Relaxed structures from a DFT study of Re on Rh's site at the 1/2⟨110⟩ 60° dislocation in Rh (Fm-3m)

They can include metastable forms and reference structures, such as a clean host or a free molecule. Learned potentials proposed many of the starting structures, and made any amorphous part.

The defect in the dipole's cell (ReRh629), relaxed in PBEsol with the first 429 atoms held:
630
Lattice="40.6923 0 -0.6684 1.2043 26.2167 0.6924 0 0 8.0214" pbc="T T T"
Rh 19.523 1.009 -0.283
Rh 21.156 3.115 -0.21
Rh 19.806 7.525 -0.113
Rh 23.121 18.385 0.141
Rh 27.5 18.365 0.097
Rh 2.021 7.829 0.24
Rh 25.531 20.588 0.215
Rh 30.449 20.615 0.274
Rh 27.092 22.721 0.34
Rh 22.22 22.829 0.285
Rh 23.88 24.935 0.37
Rh 31.973 22.773 0.484
Rh 35.343 20.712 0.672
Rh 36.815 22.917 0.705
Rh 2.701 1.299 0.774
Rh 40.088 20.876 0.786
Rh 41.566 23.092 0.764
Rh 7.524 1.367 0.937
Rh 4.237 3.482 0.891
Rh 40.325 14.306 0.942
Rh 38.699 18.637 0.91
Rh 17.13 1.117 1.041
Rh 12.33 1.321 1.006
Rh 9.119 3.534 1.036
Rh 37.264 16.377 1.008
Rh 21.91 0.917 1.071
Rh 18.78 3.206 1.115
Rh 13.991 3.427 1.091
Rh 5.761 5.64 1.101
Rh 34.191 18.426 1.138
Rh 20.435 5.313 1.179
Rh 15.682 5.508 1.171
Rh 10.679 5.668 1.161
Rh 17.535 7.624 1.223
Rh 13.092 7.872 1.235
Rh 8.712 7.89 1.279
Rh 19.139 9.757 1.275
Rh 14.644 9.988 1.295
Rh 10.167 10.113 1.344
Rh 20.701 11.896 1.32
Rh 16.198 12.118 1.341
Rh 4.257 7.856 1.431
Rh 5.706 10.07 1.444
Rh 7.198 12.293 1.428
Rh 11.697 12.292 1.371
Rh 22.263 14.033 1.359
Rh 17.765 14.255 1.383
Rh 13.247 14.443 1.402
Rh 8.709 14.504 1.432
Rh 23.808 16.174 1.398
Rh 19.325 16.389 1.43
Rh 14.805 16.59 1.442
Rh 29.72 18.397 1.384
Rh 2.382 25.305 1.436
Rh 2.685 12.212 1.54
Rh 4.172 14.444 1.496
Rh 1.112 16.556 1.548
Rh 5.676 16.668 1.478
Rh 10.244 16.691 1.451
Rh 25.307 18.332 1.461
Rh 20.916 18.511 1.486
Rh 16.405 18.732 1.489
Rh 2.59 18.792 1.498
Rh 7.199 18.879 1.478
Rh 11.812 18.861 1.483
Rh 22.987 20.644 1.546
Rh 18.137 20.854 1.539
Rh 4.077 21.012 1.474
Rh 13.427 21.012 1.526
Rh 8.749 21.069 1.501
Rh 5.6 23.218 1.488
Rh 7.151 25.407 1.544
Rh 1.209 9.975 1.613
Rh 28.017 20.592 1.568
Rh 24.642 22.739 1.644
Rh 19.818 22.943 1.608
Rh 15.054 23.141 1.586
Rh 10.326 23.24 1.551
Rh 11.919 25.398 1.622
Rh 32.883 20.661 1.745
Rh 29.538 22.744 1.726
Rh 26.279 24.889 1.735
Rh 21.478 25.03 1.687
Rh 16.687 25.248 1.658
Rh 34.413 22.821 1.972
Rh 0.304 1.219 2.051
Rh 1.797 3.434 2.077
Rh 37.731 20.793 2.1
Rh 39.194 23.009 2.075
Rh 40.692 25.222 2.07
Rh 5.11 1.342 2.204
Rh 40.986 18.722 2.196
Rh 9.931 1.367 2.315
Rh 6.673 3.512 2.323
Rh 3.327 5.594 2.303
Rh 41.111 12.137 2.288
Rh 39.531 16.474 2.272
Rh 36.434 18.532 2.334
Rh 19.523 1.009 2.391
Rh 14.732 1.227 2.363
Rh 16.392 3.313 2.441
Rh 11.568 3.517 2.406
Rh 21.156 3.115 2.464
Rh 18.073 5.403 2.511
Rh 13.223 5.612 2.504
Rh 8.193 5.663 2.482
Rh 19.806 7.525 2.561
Rh 15.296 7.746 2.563
Rh 10.905 7.923 2.589
Rh 16.886 9.868 2.619
Rh 31.955 18.4 2.62
Rh 6.492 7.859 2.666
Rh 7.936 10.096 2.723
Rh 12.404 10.082 2.652
Rh 18.446 12.002 2.666
Rh 13.949 12.223 2.691
Rh 9.446 12.31 2.731
Rh 20.013 14.139 2.709
Rh 15.511 14.36 2.73
Rh 4.946 12.263 2.812
Rh 6.442 14.485 2.795
Rh 10.978 14.492 2.751
Rh 21.568 16.268 2.755
Rh 17.072 16.499 2.775
Rh 3.393 16.621 2.843
Rh 7.96 16.694 2.798
Rh 12.528 16.655 2.783
Rh 23.121 18.385 2.815
Rh 27.5 18.365 2.771
Rh 18.676 18.633 2.826
Rh 4.893 18.845 2.82
Rh 14.114 18.809 2.823
Rh 9.506 18.885 2.816
Rh 1.739 20.95 2.801
Rh 6.413 21.054 2.822
Rh 3.238 23.165 2.794
Rh 4.764 25.371 2.82
Rh 2.021 7.829 2.913
Rh 3.464 10.04 2.855
Rh 1.901 14.385 2.884
Rh 25.531 20.588 2.889
Rh 30.449 20.615 2.948
Rh 20.527 20.749 2.879
Rh 15.775 20.943 2.871
Rh 11.086 21.055 2.852
Rh 17.43 23.051 2.935
Rh 7.963 23.243 2.859
Rh 12.687 23.206 2.908
Rh 9.538 25.418 2.928
Rh 27.092 22.721 3.014
Rh 22.22 22.829 2.959
Rh 23.88 24.935 3.044
Rh 19.08 25.14 3.009
Rh 14.3 25.339 2.979
Rh 31.973 22.773 3.157
Rh 35.343 20.712 3.346
Rh 2.701 1.299 3.447
Rh 36.815 22.917 3.379
Rh 41.566 23.092 3.438
Rh 40.088 20.876 3.459
Rh 7.524 1.367 3.611
Rh 4.237 3.482 3.565
Rh 40.325 14.306 3.616
Rh 38.699 18.637 3.584
Rh 21.91 0.917 3.744
Rh 17.13 1.117 3.714
Rh 12.33 1.321 3.679
Rh 9.119 3.534 3.71
Rh 37.264 16.377 3.682
Rh 18.78 3.206 3.788
Rh 13.991 3.427 3.765
Rh 15.682 5.508 3.845
Rh 5.761 5.64 3.775
Rh 10.679 5.668 3.835
Rh 34.191 18.426 3.811
Rh 20.435 5.313 3.852
Rh 17.535 7.624 3.897
Rh 13.092 7.872 3.909
Rh 19.139 9.757 3.949
Rh 8.712 7.89 3.953
Rh 14.644 9.988 3.969
Rh 10.167 10.113 4.018
Rh 20.7 11.896 3.994
Rh 16.198 12.118 4.015
Rh 11.697 12.292 4.044
Rh 22.263 14.033 4.033
Rh 4.257 7.856 4.105
Rh 5.706 10.07 4.117
Rh 7.198 12.293 4.102
Rh 17.765 14.255 4.057
Rh 13.247 14.443 4.076
Rh 8.709 14.504 4.106
Rh 23.808 16.174 4.072
Rh 19.325 16.389 4.104
Rh 14.805 16.59 4.116
Rh 10.244 16.691 4.125
Rh 25.307 18.332 4.135
Rh 29.72 18.397 4.058
Rh 4.077 21.012 4.148
Rh 2.382 25.305 4.11
Rh 2.685 12.212 4.213
Rh 4.172 14.444 4.17
Rh 1.112 16.556 4.222
Rh 5.676 16.668 4.152
Rh 20.916 18.511 4.16
Rh 16.405 18.732 4.162
Rh 2.59 18.792 4.172
Rh 7.199 18.879 4.152
Rh 11.812 18.861 4.156
Rh 22.987 20.644 4.22
Rh 28.017 20.592 4.242
Rh 18.137 20.854 4.213
Rh 13.427 21.012 4.2
Rh 8.749 21.069 4.175
Rh 5.6 23.218 4.161
Rh 10.326 23.24 4.225
Rh 7.151 25.407 4.217
Rh 1.209 9.975 4.286
Rh 24.642 22.739 4.318
Rh 19.818 22.943 4.282
Rh 15.054 23.141 4.26
Rh 16.687 25.248 4.332
Rh 11.919 25.398 4.295
Rh 32.883 20.661 4.419
Rh 29.538 22.744 4.4
Rh 26.279 24.889 4.408
Rh 21.478 25.03 4.36
Rh 34.413 22.821 4.646
Rh 0.304 1.219 4.725
Rh 39.194 23.009 4.749
Rh 40.692 25.222 4.744
Rh 1.797 3.434 4.751
Rh 37.731 20.793 4.774
Rh 5.11 1.342 4.877
Rh 39.531 16.474 4.946
Rh 40.986 18.722 4.87
Rh 14.732 1.227 5.036
Rh 9.931 1.367 4.989
Rh 6.672 3.512 4.996
Rh 3.327 5.594 4.977
Rh 41.111 12.137 4.962
Rh 36.434 18.532 5.008
Rh 19.523 1.009 5.065
Rh 21.156 3.115 5.138
Rh 16.392 3.313 5.115
Rh 11.568 3.517 5.079
Rh 18.073 5.403 5.184
Rh 13.223 5.612 5.177
Rh 8.193 5.663 5.156
Rh 19.806 7.525 5.234
Rh 15.296 7.746 5.237
Rh 6.492 7.859 5.34
Rh 10.905 7.923 5.263
Rh 16.886 9.868 5.293
Rh 12.404 10.082 5.325
Rh 18.446 12.002 5.34
Rh 31.955 18.4 5.294
Rh 7.936 10.096 5.397
Rh 13.949 12.223 5.365
Rh 9.446 12.31 5.404
Rh 20.013 14.139 5.382
Rh 15.511 14.36 5.403
Rh 10.978 14.492 5.425
Rh 21.568 16.268 5.429
Rh 17.072 16.499 5.448
Rh 27.5 18.365 5.445
Rh 3.464 10.04 5.529
Rh 4.946 12.263 5.486
Rh 6.442 14.485 5.469
Rh 3.393 16.621 5.517
Rh 7.96 16.694 5.472
Rh 12.528 16.655 5.456
Rh 23.121 18.385 5.488
Rh 18.676 18.633 5.5
Rh 4.893 18.845 5.494
Rh 14.114 18.809 5.497
Rh 9.506 18.885 5.49
Rh 1.739 20.95 5.475
Rh 15.775 20.943 5.544
Rh 6.413 21.054 5.496
Rh 11.086 21.055 5.526
Rh 3.238 23.165 5.468
Rh 7.963 23.243 5.533
Rh 4.764 25.371 5.494
Rh 2.021 7.829 5.587
Rh 1.901 14.385 5.557
Rh 25.531 20.588 5.563
Rh 30.449 20.615 5.622
Rh 20.527 20.749 5.552
Rh 22.22 22.829 5.633
Rh 17.43 23.051 5.608
Rh 12.687 23.206 5.582
Rh 9.538 25.418 5.602
Rh 27.091 22.721 5.688
Rh 23.88 24.935 5.718
Rh 19.08 25.14 5.682
Rh 14.3 25.339 5.653
Rh 31.973 22.773 5.831
Rh 35.343 20.712 6.02
Rh 2.701 1.299 6.121
Rh 40.088 20.876 6.133
Rh 36.815 22.917 6.052
Rh 41.566 23.092 6.112
Rh 4.237 3.482 6.239
Rh 7.524 1.367 6.284
Rh 40.325 14.306 6.29
Rh 38.699 18.637 6.258
Rh 21.91 0.917 6.418
Rh 17.13 1.117 6.388
Rh 12.33 1.321 6.353
Rh 13.991 3.427 6.438
Rh 9.119 3.534 6.383
Rh 5.761 5.64 6.449
Rh 37.264 16.377 6.356
Rh 18.78 3.206 6.462
Rh 20.435 5.313 6.526
Rh 15.682 5.508 6.518
Rh 10.679 5.668 6.509
Rh 34.191 18.426 6.485
Rh 17.535 7.624 6.571
Rh 8.712 7.89 6.627
Rh 13.092 7.872 6.583
Rh 19.139 9.757 6.622
Rh 14.644 9.988 6.643
Rh 10.167 10.113 6.691
Rh 20.701 11.896 6.667
Rh 16.198 12.118 6.689
Rh 11.697 12.292 6.718
Rh 22.263 14.033 6.706
Rh 17.765 14.255 6.731
Rh 23.808 16.174 6.746
Rh 29.72 18.397 6.731
Rh 4.257 7.856 6.778
Rh 5.706 10.071 6.791
Rh 7.198 12.293 6.775
Rh 4.172 14.444 6.843
Rh 13.247 14.443 6.75
Rh 8.709 14.504 6.78
Rh 19.325 16.389 6.778
Rh 14.805 16.59 6.79
Rh 5.676 16.668 6.826
Rh 10.244 16.691 6.799
Rh 25.307 18.332 6.808
Rh 20.916 18.511 6.834
Rh 16.405 18.732 6.836
Rh 2.59 18.792 6.846
Rh 7.199 18.879 6.826
Rh 11.812 18.861 6.83
Rh 4.077 21.012 6.821
Rh 8.749 21.069 6.848
Rh 5.6 23.218 6.835
Rh 2.382 25.305 6.784
Rh 2.685 12.212 6.887
Rh 1.112 16.556 6.895
Rh 22.987 20.644 6.893
Rh 28.017 20.592 6.915
Rh 18.137 20.854 6.886
Rh 13.427 21.012 6.874
Rh 15.054 23.141 6.934
Rh 10.326 23.24 6.898
Rh 7.151 25.407 6.891
Rh 1.209 9.975 6.96
Rh 24.642 22.739 6.991
Rh 19.818 22.943 6.956
Rh 21.478 25.03 7.035
Rh 16.687 25.248 7.006
Rh 11.919 25.398 6.969
Rh 32.883 20.661 7.092
Rh 29.538 22.743 7.074
Rh 26.279 24.889 7.082
Rh 34.413 22.821 7.319
Rh 0.304 1.219 7.398
Rh 1.797 3.434 7.424
Rh 37.731 20.793 7.447
Rh 39.194 23.009 7.422
Rh 40.692 25.222 7.417
Rh 40.986 18.722 7.544
Rh 5.11 1.342 7.551
Rh 41.111 12.137 7.635
Rh 39.531 16.474 7.62
Rh 14.732 1.227 7.71
Rh 9.931 1.367 7.662
Rh 6.672 3.512 7.67
Rh 3.327 5.594 7.651
Rh 36.434 18.532 7.681
Rh 16.392 3.313 7.788
Rh 11.568 3.517 7.753
Rh 8.193 5.663 7.829
Rh 18.073 5.403 7.858
Rh 13.223 5.612 7.851
Rh 15.296 7.746 7.911
Rh 10.905 7.924 7.936
Rh 6.492 7.859 8.014
Rh 16.886 9.868 7.967
Rh 12.404 10.082 7.999
Rh 18.446 12.002 8.014
Rh 13.949 12.223 8.038
Rh 31.955 18.4 7.967
Rh 7.936 10.096 8.07
Rh 9.446 12.31 8.078
Rh 20.013 14.139 8.057
Rh 15.511 14.36 8.078
Rh 6.442 14.485 8.143
Rh 10.978 14.492 8.1
Rh 21.568 16.268 8.102
Rh 17.072 16.499 8.123
Rh 7.96 16.694 8.146
Rh 12.528 16.655 8.131
Rh 1.739 20.95 8.149
Rh 3.238 23.165 8.142
Rh 3.464 10.04 8.202
Rh 4.946 12.263 8.16
Rh 1.901 14.385 8.232
Rh 3.393 16.621 8.191
Rh 18.676 18.633 8.174
Rh 4.893 18.845 8.168
Rh 14.114 18.809 8.171
Rh 9.506 18.885 8.164
Rh 20.527 20.749 8.227
Rh 15.775 20.943 8.219
Rh 6.413 21.054 8.171
Rh 11.086 21.055 8.2
Rh 7.963 23.243 8.207
Rh 4.764 25.371 8.168
Rh 17.43 23.051 8.283
Rh 12.687 23.206 8.256
Rh 14.3 25.339 8.327
Rh 9.538 25.418 8.276
Rh 19.08 25.14 8.357
Rh 39.64 9.878 -0.299
Rh 29.059 0.848 -0.169
Rh 24.289 0.858 -0.247
Rh 25.884 3.016 -0.176
Rh 22.783 5.243 -0.15
Rh 38.206 7.618 -0.201
Rh 35.097 9.697 -0.17
Rh 36.58 11.948 -0.234
Rh 33.526 14.043 -0.163
Rh 33.829 0.948 -0.059
Rh 30.61 3.039 -0.111
Rh 35.334 3.163 -0.058
Rh 27.464 5.189 -0.124
Rh 32.129 5.257 -0.088
Rh 36.814 5.38 -0.08
Rh 24.396 7.395 -0.105
Rh 29.026 7.378 -0.092
Rh 33.606 7.461 -0.11
Rh 25.968 9.563 -0.076
Rh 30.537 9.571 -0.094
Rh 21.406 9.666 -0.066
Rh 27.504 11.75 -0.057
Rh 32.038 11.806 -0.117
Rh 38.601 1.124 0.006
Rh 40.089 3.337 0.003
Rh 22.964 11.813 -0.026
Rh 24.514 13.964 0.006
Rh 29.014 13.964 -0.05
Rh 26.045 16.142 0.033
Rh 28.685 24.888 0.438
Rh 33.509 24.955 0.602
Rh 0.867 5.543 0.703
Rh 38.302 25.131 0.701
Rh 40.471 7.723 1.048
Rh 38.846 12.043 1.031
Rh 26.669 0.835 1.12
Rh 23.523 3.05 1.141
Rh 37.372 9.78 1.109
Rh 35.794 14.12 1.094
Rh 31.446 0.886 1.229
Rh 28.235 3 1.189
Rh 25.127 5.202 1.197
Rh 29.812 5.219 1.228
Rh 34.479 5.3 1.249
Rh 22.096 7.447 1.226
Rh 26.705 7.37 1.234
Re 31.318 7.408 1.23
Rh 35.918 7.534 1.185
Rh 32.808 9.615 1.208
Rh 34.318 11.884 1.165
Rh 31.266 13.988 1.238
Rh 32.747 16.214 1.195
Rh 36.212 1.033 1.311
Rh 32.971 3.091 1.255
Rh 37.709 3.246 1.306
Rh 39.173 5.461 1.281
Rh 23.683 9.601 1.267
Rh 28.244 9.566 1.252
Rh 25.234 11.763 1.298
Rh 29.769 11.769 1.255
Rh 26.765 13.945 1.32
Rh 28.275 16.16 1.327
Rh 31.099 24.913 1.845
Rh 35.906 25.034 1.999
Rh 24.289 0.858 2.428
Rh 39.64 9.878 2.373
Rh 36.581 11.948 2.44
Rh 38.059 14.212 2.351
Rh 35.003 16.28 2.438
Rh 29.06 0.848 2.506
Rh 25.883 3.016 2.499
Rh 22.783 5.243 2.523
Rh 27.464 5.188 2.547
Rh 33.607 7.462 2.543
Rh 38.206 7.617 2.47
Rh 35.097 9.699 2.501
Rh 33.526 14.043 2.512
Rh 33.829 0.948 2.612
Rh 30.61 3.038 2.561
Rh 35.334 3.163 2.617
Rh 32.128 5.258 2.565
Rh 36.814 5.38 2.595
Rh 24.397 7.395 2.565
Rh 29.026 7.378 2.561
Rh 25.968 9.563 2.599
Rh 30.538 9.57 2.559
Rh 21.406 9.666 2.607
Rh 27.504 11.75 2.618
Rh 22.964 11.813 2.647
Rh 32.038 11.808 2.553
Rh 29.014 13.963 2.622
Rh 30.507 16.185 2.606
Rh 38.601 1.124 2.68
Rh 40.089 3.337 2.676
Rh 24.514 13.964 2.679
Rh 26.045 16.142 2.706
Rh 28.686 24.888 3.112
Rh 33.508 24.955 3.275
Rh 0.868 5.543 3.376
Rh 38.302 25.131 3.375
Rh 40.469 7.723 3.724
Rh 38.846 12.044 3.705
Rh 26.673 0.838 3.795
Rh 23.522 3.049 3.815
Rh 37.374 9.781 3.783
Rh 34.309 11.868 3.838
Rh 35.793 14.117 3.768
Rh 31.446 0.883 3.902
Rh 28.248 3.013 3.862
Rh 32.979 3.078 3.937
Rh 25.123 5.201 3.871
Rh 29.796 5.199 3.907
Rh 34.469 5.306 3.924
Rh 22.097 7.447 3.901
Rh 26.691 7.371 3.915
Rh 31.318 7.41 3.871
Rh 35.93 7.532 3.865
Rh 23.683 9.601 3.94
Rh 28.253 9.56 3.927
Rh 32.819 9.637 3.887
Rh 29.765 11.784 3.936
Rh 31.266 13.993 3.912
Rh 32.747 16.216 3.869
Rh 36.213 1.032 3.984
Rh 37.709 3.246 3.979
Rh 39.174 5.461 3.954
Rh 25.233 11.764 3.971
Rh 26.764 13.945 3.993
Rh 28.276 16.158 4.001
Rh 31.099 24.912 4.519
Rh 35.905 25.036 4.673
Rh 39.641 9.879 5.047
Rh 38.059 14.212 5.025
Rh 24.29 0.858 5.101
Rh 38.21 7.617 5.145
Rh 36.579 11.948 5.114
Rh 35.003 16.279 5.112
Rh 29.059 0.848 5.179
Rh 25.884 3.016 5.172
Rh 30.614 3.039 5.236
Rh 22.782 5.242 5.197
Rh 27.462 5.19 5.222
Rh 32.134 5.245 5.249
Rh 24.392 7.395 5.241
Rh 29.014 7.379 5.245
Rh 33.618 7.462 5.227
Rh 30.534 9.585 5.245
Rh 35.098 9.695 5.176
Rh 32.036 11.809 5.228
Rh 33.526 14.042 5.184
Rh 33.831 0.944 5.287
Rh 35.339 3.162 5.291
Rh 36.817 5.377 5.269
Rh 25.965 9.566 5.272
Rh 21.405 9.667 5.281
Rh 22.964 11.813 5.321
Rh 27.5 11.751 5.292
Rh 29.012 13.969 5.297
Rh 30.507 16.187 5.28
Rh 38.601 1.124 5.354
Rh 40.089 3.338 5.35
Rh 24.514 13.964 5.353
Rh 26.044 16.142 5.38
Rh 28.685 24.888 5.786
Rh 33.508 24.954 5.949
Rh 38.304 25.13 6.048
Rh 0.87 5.543 6.051
Rh 40.469 7.723 6.395
Rh 38.846 12.044 6.378
Rh 35.792 14.117 6.442
Rh 26.673 0.838 6.468
Rh 23.522 3.049 6.489
Rh 28.248 3.013 6.539
Rh 25.123 5.201 6.545
Rh 35.931 7.533 6.525
Rh 32.819 9.636 6.549
Rh 37.374 9.781 6.457
Rh 34.309 11.869 6.516
Rh 32.747 16.215 6.543
Rh 31.446 0.883 6.576
Rh 32.978 3.077 6.596
Rh 29.795 5.199 6.568
Rh 34.469 5.307 6.594
Rh 39.174 5.461 6.629
Rh 22.097 7.447 6.573
Rh 26.691 7.371 6.575
Rh 31.317 7.409 6.61
Rh 23.683 9.602 6.615
Rh 28.252 9.56 6.597
Rh 25.233 11.764 6.647
Rh 29.766 11.784 6.596
Rh 31.266 13.992 6.586
Rh 36.213 1.032 6.659
Rh 37.71 3.246 6.654
Rh 26.764 13.945 6.668
Rh 28.276 16.159 6.674
Rh 31.099 24.912 7.193
Rh 35.905 25.036 7.345
Rh 38.059 14.212 7.698
Rh 35.003 16.28 7.785
Rh 30.507 16.185 7.955

The defect in the perfect supercell (ReRh242), relaxed in PBEsol with the first 39 atoms held:
243
Lattice="20.8401 0 1.3369 11.5778 19.6482 1.3369 0 0 8.0214" pbc="T T T"
Rh 6.947 6.549 1.337
Rh 8.49 8.733 1.337
Rh 7.719 4.366 2.674
Rh 9.262 6.549 2.674
Rh 6.175 8.733 2.674
Rh 10.806 8.733 2.674
Rh 24.699 8.733 2.674
Rh 16.981 10.916 2.674
Rh 21.612 10.916 2.674
Rh 18.525 13.099 2.674
Rh 20.068 15.282 2.674
Rh 6.947 6.549 4.011
Rh 8.49 8.733 4.011
Rh 19.296 10.916 4.011
Rh 20.84 13.099 4.011
Rh 7.719 4.366 5.348
Rh 9.262 6.549 5.348
Rh 6.175 8.733 5.348
Rh 10.806 8.733 5.348
Rh 24.699 8.733 5.348
Rh 16.981 10.916 5.348
Rh 21.612 10.916 5.348
Rh 18.525 13.099 5.348
Rh 20.068 15.282 5.348
Rh 6.947 6.549 6.685
Rh 8.49 8.733 6.685
Rh 19.296 10.916 6.685
Rh 20.84 13.099 6.685
Rh 7.719 4.366 8.021
Rh 9.262 6.549 8.021
Rh 6.175 8.733 8.021
Rh 10.806 8.733 8.021
Rh 24.699 8.733 8.021
Rh 16.981 10.916 8.021
Rh 21.612 10.916 8.021
Rh 18.525 13.099 8.021
Rh 20.068 15.282 8.021
Rh 19.296 10.916 9.358
Rh 20.84 13.099 9.358
Rh 2.329 0.001 1.344
Rh 6.946 0 1.338
Rh 11.576 0 1.336
Rh 16.224 0.002 1.327
Rh 3.86 2.184 1.337
Rh 8.491 2.183 1.337
Rh 13.123 2.182 1.338
Rh 17.757 2.169 1.327
Rh 5.404 4.367 1.337
Rh 10.034 4.367 1.337
Rh 14.667 4.366 1.338
Rh 11.577 6.55 1.337
Rh 16.208 6.551 1.336
Rh 13.122 8.732 1.337
Rh 10.034 10.915 1.337
Rh 14.665 10.917 1.337
Rh 11.579 13.098 1.336
Rh 13.119 15.284 1.337
Rh 18.525 0.002 2.64
Rh -0.002 0 2.675
Rh 4.637 0 2.674
Rh 9.263 0 2.675
Rh 13.879 0.001 2.682
Rh 1.544 2.18 2.674
Rh 6.177 2.185 2.674
Rh 10.805 2.184 2.674
Rh 15.439 2.182 2.676
Rh 20.07 2.187 2.68
Rh 3.088 4.367 2.674
Rh 12.349 4.367 2.674
Rh 16.975 4.38 2.682
Rh 21.611 4.365 2.672
Rh 4.631 6.55 2.674
Rh 23.156 6.55 2.674
Rh 13.892 6.55 2.673
Rh 18.525 6.551 2.674
Rh 15.438 8.732 2.675
Rh 20.069 8.734 2.674
Rh 7.718 10.915 2.674
Rh 12.349 10.917 2.675
Rh 26.243 10.915 2.675
Rh 9.262 13.098 2.674
Rh 13.895 13.099 2.673
Rh 23.155 13.099 2.675
Rh 27.787 13.099 2.675
Rh 10.811 15.269 2.681
Rh 15.438 15.282 2.673
Rh 24.698 15.282 2.675
Rh 29.331 15.285 2.673
Rh 12.347 17.467 2.676
Rh 16.982 17.465 2.674
Rh 21.612 17.465 2.674
Rh 26.245 17.468 2.674
Rh 30.869 17.48 2.664
Rh 2.33 0.001 4.004
Rh 6.947 0.001 4.011
Rh 11.572 0 4.011
Rh 16.211 0.002 4.011
Rh 3.86 2.185 4.011
Rh 8.49 2.184 4.011
Rh 13.121 2.186 4.011
Rh 17.751 2.182 4.011
Rh 5.404 4.367 4.011
Rh 10.034 4.367 4.011
Rh 14.663 4.367 4.011
Rh 19.293 4.365 4.011
Rh 11.577 6.551 4.011
Rh 16.207 6.556 4.011
Rh 20.84 6.55 4.011
Rh 13.12 8.734 4.011
Rh 17.754 8.735 4.011
Rh 22.384 8.733 4.011
Rh 10.033 10.914 4.011
Rh 14.666 10.915 4.011
Rh 23.927 10.916 4.011
Rh 11.58 13.094 4.011
Rh 16.21 13.099 4.011
Rh 25.471 13.099 4.011
Rh 13.124 15.282 4.011
Rh 17.753 15.282 4.011
Rh 22.383 15.282 4.011
Rh 27.016 15.284 4.01
Rh 14.666 17.464 4.011
Rh 19.297 17.465 4.011
Rh 23.927 17.464 4.011
Rh 28.557 17.464 4.018
Rh 4.633 0.001 5.349
Rh 9.264 0 5.347
Rh 13.881 0.001 5.341
Rh 1.542 2.183 5.349
Rh 6.176 2.184 5.348
Rh 10.806 2.184 5.349
Rh 15.44 2.183 5.347
Rh 20.07 2.186 5.341
Rh 3.089 4.367 5.347
Rh 12.349 4.367 5.348
Rh 16.976 4.38 5.341
Rh 21.611 4.366 5.349
Rh 23.156 6.55 5.348
Rh 4.632 6.55 5.347
Rh 13.892 6.55 5.349
Rh 18.525 6.551 5.348
Rh 15.438 8.732 5.347
Rh 20.069 8.734 5.348
Rh 7.718 10.915 5.348
Rh 12.349 10.917 5.347
Rh 26.243 10.916 5.348
Rh 9.262 13.098 5.348
Rh 13.895 13.099 5.348
Rh 23.156 13.099 5.348
Rh 27.787 13.099 5.348
Rh 10.812 15.27 5.34
Rh 15.438 15.282 5.348
Rh 24.699 15.282 5.348
Rh 29.334 15.285 5.348
Rh 12.348 17.468 5.346
Rh 16.982 17.465 5.349
Rh 21.61 17.464 5.348
Rh 26.244 17.469 5.349
Rh 30.876 17.469 5.348
Rh 18.524 0.001 5.382
Rh 2.315 0.002 6.685
Rh 6.947 0.001 6.685
Rh 11.577 0 6.686
Rh 16.223 0.002 6.695
Rh 20.826 0 6.695
Rh 3.857 2.183 6.685
Rh 8.491 2.183 6.685
Rh 13.124 2.182 6.684
Rh 17.758 2.17 6.695
Rh 5.403 4.367 6.685
Rh 10.034 4.366 6.685
Rh 14.668 4.366 6.684
Rh 19.296 4.365 6.686
Rh 11.578 6.55 6.685
Rh 16.208 6.552 6.686
Rh 20.84 6.551 6.684
Rh 13.122 8.732 6.685
Rh 17.753 8.734 6.685
Rh 22.384 8.734 6.684
Rh 10.034 10.915 6.685
Rh 14.665 10.917 6.685
Rh 23.927 10.916 6.685
Rh 11.579 13.098 6.686
Rh 16.209 13.099 6.685
Rh 25.472 13.1 6.685
Rh 13.12 15.284 6.684
Rh 17.753 15.282 6.685
Rh 22.383 15.282 6.685
Rh 27.016 15.284 6.687
Rh 14.664 17.468 6.684
Rh 19.296 17.466 6.685
Rh 23.927 17.465 6.685
Rh 28.558 17.464 6.679
Rh 4.632 0.001 8.02
Rh 9.262 0 8.022
Rh 13.894 0 8.023
Re 18.524 0.001 8.021
Rh 1.542 2.183 8.02
Rh 6.175 2.184 8.021
Rh 10.806 2.184 8.022
Rh 15.431 2.189 8.022
Rh 20.056 2.167 8.021
Rh 3.089 4.367 8.022
Rh 12.35 4.366 8.022
Rh 16.982 4.366 8.022
Rh 21.622 4.38 8.021
Rh 13.893 6.549 8.022
Rh 18.524 6.548 8.022
Rh 4.632 6.551 8.022
Rh 23.158 6.553 8.022
Rh 15.437 8.734 8.022
Rh 20.069 8.733 8.022
Rh 7.719 10.916 8.022
Rh 12.35 10.916 8.021
Rh 26.244 10.916 8.021
Rh 9.263 13.102 8.022
Rh 13.894 13.1 8.022
Rh 23.155 13.099 8.021
Rh 27.788 13.099 8.021
Rh 10.805 15.284 8.022
Rh 15.437 15.283 8.022
Rh 24.699 15.282 8.021
Rh 29.332 15.285 8.023
Rh 12.357 17.461 8.022
Rh 16.981 17.465 8.022
Rh 21.612 17.465 8.023
Rh 26.245 17.467 8.024
Rh 30.871 17.481 8.031
Rh 20.826 0 9.348
Rh 19.296 4.365 9.358
Rh 20.839 6.55 9.359
Rh 17.753 8.733 9.358
Rh 22.383 8.734 9.359
Rh 23.929 10.918 9.358
Rh 16.21 13.099 9.358
Rh 25.47 13.097 9.359
Rh 17.753 15.282 9.358
Rh 22.384 15.282 9.359
Rh 27.006 15.27 9.359
Rh 14.663 17.468 9.359
Rh 19.297 17.466 9.359
Rh 23.93 17.466 9.359
Rh 28.571 17.483 9.359
